Relaxed surfaces of CuNb2S4 (P3m1)

Miller indices refer to the conventional cell with roughly a = 3.4 Å, c = 12.8 Å. A slab's termination, or an adsorbate's site, needn't be the most stable one. Unless it was free, the lattice is the bulk crystal's, which may come from another functional.

A (0001) slab (CuNb2S4), relaxed in r2SCAN+rVV10 with the first 3 atoms held:
7
Lattice="3.3674 0 0 -1.6837 2.9163 0 0 0 24.3989" pbc="T T F"
S 0 0 10.457
Cu 0 0 12.637
S 0 1.944 13.883
S 0 0 7.389
Nb 0 1.944 8.898
Nb 0 0 15.49
S 0 1.944 17.01
